Relaxed surfaces of Rh3In5Te2 (I-43m)

Miller indices refer to the conventional cell with roughly a = 9.4 Å. A slab's termination, or an adsorbate's site, needn't be the most stable one. Unless it was free, the lattice is the bulk crystal's, which may come from another functional.

A (111) slab (40 In, 24 Rh and 16 Te atoms), relaxed in PBEsol with the first 32 atoms held:
80
Lattice="13.2663 0 0 6.6332 11.489 0 0 0 25.0914" pbc="T T F"
Rh 6.633 1.235 10.846
Rh 4.386 5.127 10.846
Rh 8.88 5.127 10.846
In 2.289 1.321 10.907
In 10.978 1.321 10.907
In 6.633 8.846 10.907
In 11.608 4.787 11.327
In 14.925 4.787 11.327
In 9.95 7.659 11.327
In 16.583 7.659 11.327
In 11.608 10.532 11.327
In 14.925 10.532 11.327
Te 4.565 2.636 11.837
Te 8.701 2.636 11.837
Rh 13.266 2.595 11.808
Te 6.633 6.217 11.837
Rh 8.88 10.192 11.808
Rh 17.653 10.192 11.808
Te 0 0 12.505
In 13.266 7.659 12.586
In 6.633 1.187 13.615
Rh 13.266 5.065 13.554
In 4.345 5.151 13.615
In 8.922 5.151 13.615
Rh 11.019 8.957 13.554
Rh 15.513 8.957 13.554
In 3.317 0 14.035
In 9.95 0 14.035
In 1.658 2.872 14.035
In 11.608 2.872 14.035
In 4.975 8.617 14.035
In 8.291 8.617 14.035
In 0 0 7.015
In 13.266 5.294 8.031
In 11.218 8.842 8.031
In 15.315 8.842 8.031
Rh 2.318 1.338 8.346
Rh 10.948 1.338 8.346
Rh 6.633 8.812 8.346
In 4.922 0.819 8.623
In 8.345 0.819 8.623
In 3.17 3.853 8.623
In 10.096 3.853 8.623
In 4.882 6.817 8.623
In 8.385 6.817 8.623
Te 13.266 2.448 9.006
Te 8.753 10.265 9.006
Te 17.78 10.265 9.006
Rh 11.014 6.359 9.2
Rh 15.519 6.359 9.2
Rh 13.266 10.26 9.2
In 6.633 3.83 9.528
Te 13.266 7.659 9.846
Rh 4.385 2.532 14.527
Rh 8.881 2.532 14.527
Rh 6.633 6.426 14.527
Te 11.246 6.493 14.471
Te 15.287 6.493 14.471
Te 13.266 9.992 14.471
In 0 0 15.289
Te 6.633 3.83 15.478
Rh 2.208 1.275 16.16
Rh 11.058 1.275 16.16
Rh 6.633 8.94 16.16
In 13.266 4.848 16.467
In 10.831 9.065 16.467
In 15.701 9.065 16.467
In 4.901 0.777 16.642
In 8.366 0.777 16.642
In 3.123 3.856 16.642
In 10.143 3.856 16.642
In 4.855 6.857 16.642
In 8.411 6.857 16.642
Rh 11.048 6.379 16.976
Rh 15.485 6.379 16.976
Rh 13.266 10.221 16.976
Te 13.266 2.15 17.443
Te 8.495 10.414 17.443
Te 18.038 10.414 17.443
Te 13.266 7.659 17.833

A (111) slab (40 In, 24 Rh and 16 Te atoms), relaxed in PBEsol with the first 40 atoms held:
80
Lattice="13.2663 0 0 6.6332 11.489 0 0 0 24.2037" pbc="T T F"
Rh 2.247 1.297 9.878
Rh 11.019 1.297 9.878
In 13.266 5.017 9.939
Rh 6.633 8.894 9.878
In 10.978 8.981 9.939
In 15.555 8.981 9.939
In 4.975 0.957 10.359
In 8.291 0.957 10.359
In 3.317 3.83 10.359
In 9.95 3.83 10.359
In 4.975 6.702 10.359
In 8.291 6.702 10.359
Rh 11.019 6.362 10.839
Rh 15.513 6.362 10.839
Rh 13.266 10.254 10.839
Te 13.266 2.388 10.868
Te 8.701 10.295 10.868
Te 17.832 10.295 10.868
Te 13.266 7.659 11.537
In 6.633 3.83 11.618
Rh 6.633 1.235 12.586
In 2.289 1.321 12.647
In 10.978 1.321 12.647
Rh 4.386 5.127 12.586
Rh 8.88 5.127 12.586
In 6.633 8.846 12.647
In 11.608 4.787 13.067
In 14.925 4.787 13.067
In 9.95 7.659 13.067
In 16.583 7.659 13.067
In 11.608 10.532 13.067
In 14.925 10.532 13.067
Rh 13.266 2.595 13.547
Rh 8.88 10.192 13.547
Rh 17.653 10.192 13.547
Te 4.565 2.636 13.576
Te 8.701 2.636 13.576
Te 6.633 6.217 13.576
Te 0 0 14.245
In 13.266 7.659 14.326
In 6.633 1.363 7.174
In 4.497 5.063 7.174
In 8.769 5.063 7.174
Rh 13.266 4.907 7.4
Rh 10.883 9.035 7.4
Rh 15.65 9.035 7.4
In 3.453 0.041 7.645
In 9.813 0.041 7.645
In 1.762 2.97 7.645
In 11.504 2.97 7.645
In 4.942 8.478 7.645
In 8.324 8.478 7.645
Te 11.262 6.502 7.953
Te 15.27 6.502 7.953
Te 13.266 9.973 7.953
Rh 4.379 2.528 8.246
Rh 8.887 2.528 8.246
Rh 6.633 6.433 8.246
In 0 0 8.571
Te 6.633 3.83 8.855
Rh 13.266 5.107 15.19
Rh 11.056 8.936 15.19
Rh 15.477 8.936 15.19
In 6.633 1.036 15.51
In 4.214 5.227 15.51
In 9.053 5.227 15.51
In 3.488 0.009 15.731
In 9.778 0.009 15.731
In 1.752 3.016 15.731
In 11.514 3.016 15.731
In 4.897 8.464 15.731
In 8.369 8.464 15.731
Rh 4.414 2.548 16.072
Rh 8.852 2.548 16.072
Rh 6.633 6.392 16.072
Te 11.397 6.58 16.47
Te 15.135 6.58 16.47
Te 13.266 9.818 16.47
Te 6.633 3.83 16.972
In 0 0 17.172

A (211) slab (30 In, 18 Rh and 12 Te atoms), relaxed in PBEsol with the first 20 atoms held:
60
Lattice="8.1239 0 0 0 13.2663 0 0 0 24.8716" pbc="T T F"
In 2.613 0 11
Te 7.948 0 11
In 1.354 3.317 11
In 1.354 9.95 11
In 4.062 4.975 11.957
In 4.062 8.291 11.957
In 0.934 6.633 12.187
Rh 6.289 6.633 12.235
Rh 3.581 2.247 12.297
In 6.35 2.289 12.321
Rh 3.581 11.019 12.297
In 6.35 10.978 12.321
Te 4.572 0 13.387
Rh 1.835 4.386 13.532
Rh 1.835 8.88 13.532
Rh 7.251 0 13.594
Te 7.28 4.565 13.635
Te 7.28 8.701 13.635
In 1.354 1.658 13.872
In 1.354 11.608 13.872
In 0.035 6.633 7.198
In 6.688 3.486 7.273
Te 5.003 6.633 7.266
In 6.688 9.781 7.273
In 3.382 4.247 7.779
In 3.382 9.02 7.779
In 6.357 0 8.085
In 1.402 1.685 8.22
In 1.402 11.581 8.22
Rh 3.475 0 8.576
Rh 0.84 4.387 8.575
Rh 0.84 8.88 8.575
Te 1.978 6.633 9.564
Te 4.571 2.157 9.685
Te 4.571 11.109 9.685
Rh 7.26 2.283 9.772
Rh 7.26 10.984 9.772
Rh 4.592 6.633 9.852
In 6.766 5.004 10.072
In 6.766 8.262 10.072
In 4.08 3.365 14.689
In 4.08 9.901 14.689
Te 2.466 6.633 14.765
In 5.323 6.633 14.823
In 6.896 1.691 15.926
In 6.896 11.575 15.926
Rh 0.978 0 15.968
Rh 6.308 4.445 16.071
Rh 6.308 8.821 16.071
In 4.158 0 16.33
In 0.946 4.172 16.311
In 0.946 9.095 16.311
Rh 4.541 2.47 17.013
Rh 4.541 10.796 17.013
Rh 1.828 6.633 17.2
Te 7.298 6.633 17.268
In 3.987 5.024 17.514
In 3.987 8.242 17.514
Te 2.078 1.809 17.573
Te 2.078 11.457 17.573

A (110) slab (20 In, 12 Rh and 8 Te atoms), relaxed in PBEsol with the first 16 atoms held:
40
Lattice="8.1239 0 0 -2.708 7.6593 0 0 0 25.948" pbc="T T F"
In 4.062 0 10.487
In -1.354 3.83 10.487
In 3.642 5.151 11.515
Rh 4.543 2.532 11.556
Rh 0.873 5.127 11.556
Te 1.864 2.636 11.735
In 6.77 0.957 12.145
In -1.354 6.702 12.145
Rh 0.873 1.235 13.803
In 3.642 1.187 13.803
In -0.095 3.83 13.803
Te 5.241 3.83 13.803
Te 1.864 6.217 13.803
Rh 4.543 6.424 13.803
In 6.77 0.957 15.461
In -1.354 6.702 15.461
In 6.105 5.082 6.966
In 2.756 7.449 6.966
Te 2.424 0.007 7.108
Te -0.801 2.288 7.108
Rh 3.47 4.907 7.432
Rh 1.805 2.553 7.452
In 4.113 2.726 8.782
In 1.199 4.786 8.782
Te 4.551 6.437 9.228
Rh 6.309 1.294 9.442
Rh -0.883 6.379 9.442
In 0.885 1.252 9.521
Te 1.878 2.656 15.925
Rh 4.543 2.533 16.002
Rh 0.874 5.127 16.002
In 3.732 5.278 16.278
In 6.761 3.798 17.212
In 1.327 7.64 17.212
Rh 6.314 1.262 18.001
Rh -0.915 6.374 18.001
In 0.933 1.32 18.442
In 4.029 2.719 18.727
In 1.22 4.705 18.727
Te 4.654 6.581 18.74

A (321) slab (50 In, 30 Rh and 20 Te atoms), relaxed in PBEsol with the first 32 atoms held:
100
Lattice="8.1239 0 0 -2.708 20.2646 0 0 0 26.1617" pbc="T T F"
In 6.77 9.047 11.153
In 4.062 14.113 11.153
Rh 4.543 16.856 11.335
Rh 0.873 3.338 11.376
In 3.642 3.293 11.391
Te 1.864 17.012 11.47
Rh 7.251 1.004 12.184
Rh 0.873 7.751 12.225
Te 4.572 0.809 12.252
In 3.642 7.787 12.256
In 1.354 10.494 12.407
In -1.354 15.56 12.407
Te 1.864 5.339 12.871
In 6.35 12.079 12.946
In 6.77 3.619 13.033
Rh 3.581 12.07 12.993
In 1.354 13.751 13.033
In -0.095 18.817 13.033
Te 5.241 18.817 13.033
Rh 4.543 5.3 13.074
In 1.354 1.809 13.66
In 6.77 6.876 13.66
Rh -0.873 9.618 13.842
In 3.642 16.32 13.898
Rh 0.873 16.366 13.883
Te 4.572 9.775 13.977
Rh 3.581 0.514 14.732
Rh -0.873 14.031 14.691
In 6.35 0.55 14.763
Te 4.572 13.836 14.759
In 4.062 3.257 14.914
In 1.354 8.323 14.914
In 0.867 1.824 7.241
Te -1.023 15.37 7.242
In 6.841 4.611 7.542
In 3.956 9.822 7.463
Rh 1.614 15.505 7.538
Te 4.622 19.703 7.495
Rh 6.368 1.957 7.571
In 3.678 6.36 7.636
In 5.648 12.831 7.713
Te 2.505 13.074 8.016
In 6.819 7.947 8.118
In 1.128 18.021 8.065
Rh 0.751 6.26 8.24
In 0.74 10.637 8.226
Rh -0.933 19.817 8.312
In 3.965 1.115 8.475
In 3.936 16.129 8.657
Rh 4.557 3.781 8.905
Te 1.905 4.019 8.883
Rh 6.243 10.5 8.931
Te 1.853 8.163 9.666
Rh 4.543 8.288 9.763
Rh -1.896 14.982 9.785
In 0.783 14.948 9.888
In -1.455 17.703 9.874
In 6.748 2.526 10.026
In 3.694 19.352 10.219
Te -0.854 12.485 10.331
Te 5.15 5.815 10.463
In 4.023 10.887 10.535
Rh 0.863 19.305 10.52
In 1.376 0.743 10.613
In -0.146 5.778 10.647
Rh 1.844 12.559 10.596
Rh 6.317 4.825 15.525
In 0.914 4.864 15.454
In 4.111 6.485 15.509
Te -0.198 11.62 15.464
In -1.38 16.605 15.493
Rh 4.556 18.314 15.546
Te 1.855 18.372 15.461
In 2.644 11.559 15.567
In 1.364 14.852 16.054
In -1.282 19.899 16.192
Rh 1.853 2.424 16.282
Rh 3.588 9.129 16.394
Te 7.321 2.532 16.471
In 6.38 8.939 16.485
Rh 1.876 6.8 17.049
Rh 3.568 13.527 17.176
In 3.993 1.076 17.477
Te -0.771 6.382 17.541
In -1.788 13.724 17.501
In 4.086 16.236 17.575
Rh -1.796 17.795 17.789
In 1.218 9.404 17.861
Rh -0.858 11.147 17.851
Te 4.586 11.134 17.992
In 4.171 19.457 18.02
Te 2.324 4.375 18.117
In 5.278 4.142 18.233
In 0.922 18.06 18.293
In 4.151 7.35 18.524
In 1.248 12.771 18.467
Rh 1.717 15.438 18.508
Rh 6.3 1.679 18.619
In 0.876 1.599 18.954
Te -0.771 15.851 19.224
